Relaxed crystal structures

Na2TlTaSe4 (Fmm2), relaxed in r2SCAN:
{"group": "Fmm2", "cell": {"a": 10.11, "b": 10.844, "c": 8.179}, "sites": [["Na", "8b", 0.25, 0.25, 0], ["Tl", "4a", 0, 0, 0.0633], ["Ta", "4a", 0, 0, 0.5574], ["Se", "8c", 0, 0.1869, 0.7179], ["Se", "8d", 0.1892, 0, 0.3804]]}

NaTlBi2Se4 (R-3m), relaxed in r2SCAN:
{"group": "R-3m", "cell": {"a": 4.236, "c": 44.09}, "sites": [["Na", "3a", 0, 0, 0], ["Tl", "3b", 0, 0, 0.5], ["Bi", "6c", 0, 0, 0.2541], ["Se", "6c", 0, 0, 0.1171], ["Se", "6c", 0, 0, 0.3746]]}

Na2TlAs (Fm-3m), relaxed in r2SCAN:
{"group": "Fm-3m", "cell": {"a": 7.235}, "sites": [["Na", "8c", 0.25, 0.25, 0.25], ["Tl", "4b", 0.5, 0.5, 0.5], ["As", "4a", 0, 0, 0]]}

NaTlSe2 (R-3m), relaxed in r2SCAN:
{"group": "R-3m", "cell": {"a": 4.095, "c": 21.014}, "sites": [["Na", "3a", 0, 0, 0], ["Tl", "3b", 0, 0, 0.5], ["Se", "6c", 0, 0, 0.2431]]}

NaTlS2 (I41/amd), relaxed in r2SCAN:
{"group": "I4_1/amd", "origin": 1, "cell": {"a": 5.793, "c": 10.835}, "sites": [["Tl", "4a", 0, 0, 0], ["Na", "4b", 0, 0, 0.5], ["S", "8e", 0, 0, 0.2304]]}

NaTlSe2 (I41/amd), relaxed in r2SCAN:
{"group": "I4_1/amd", "origin": 1, "cell": {"a": 6.032, "c": 11.404}, "sites": [["Tl", "4a", 0, 0, 0], ["Na", "4b", 0, 0, 0.5], ["Se", "8e", 0, 0, 0.2312]]}

NaLiTl2S4 (I-4m2), relaxed in r2SCAN:
{"group": "I-4m2", "cell": {"a": 5.667, "c": 10.763}, "sites": [["Tl", "2a", 0, 0, 0], ["Tl", "2c", 0, 0.5, 0.25], ["Na", "2b", 0, 0, 0.5], ["Li", "2d", 0, 0.5, 0.75], ["S", "4e", 0, 0, 0.2341], ["S", "4f", 0, 0.5, 0.4865]]}

Na2TlBiSe4 (R-3m), relaxed in r2SCAN:
{"group": "R-3m", "cell": {"a": 4.148, "c": 42.115}, "sites": [["Tl", "3a", 0, 0, 0], ["Bi", "3b", 0, 0, 0.5], ["Na", "6c", 0, 0, 0.2511], ["Se", "6c", 0, 0, 0.126], ["Se", "6c", 0, 0, 0.3711]]}
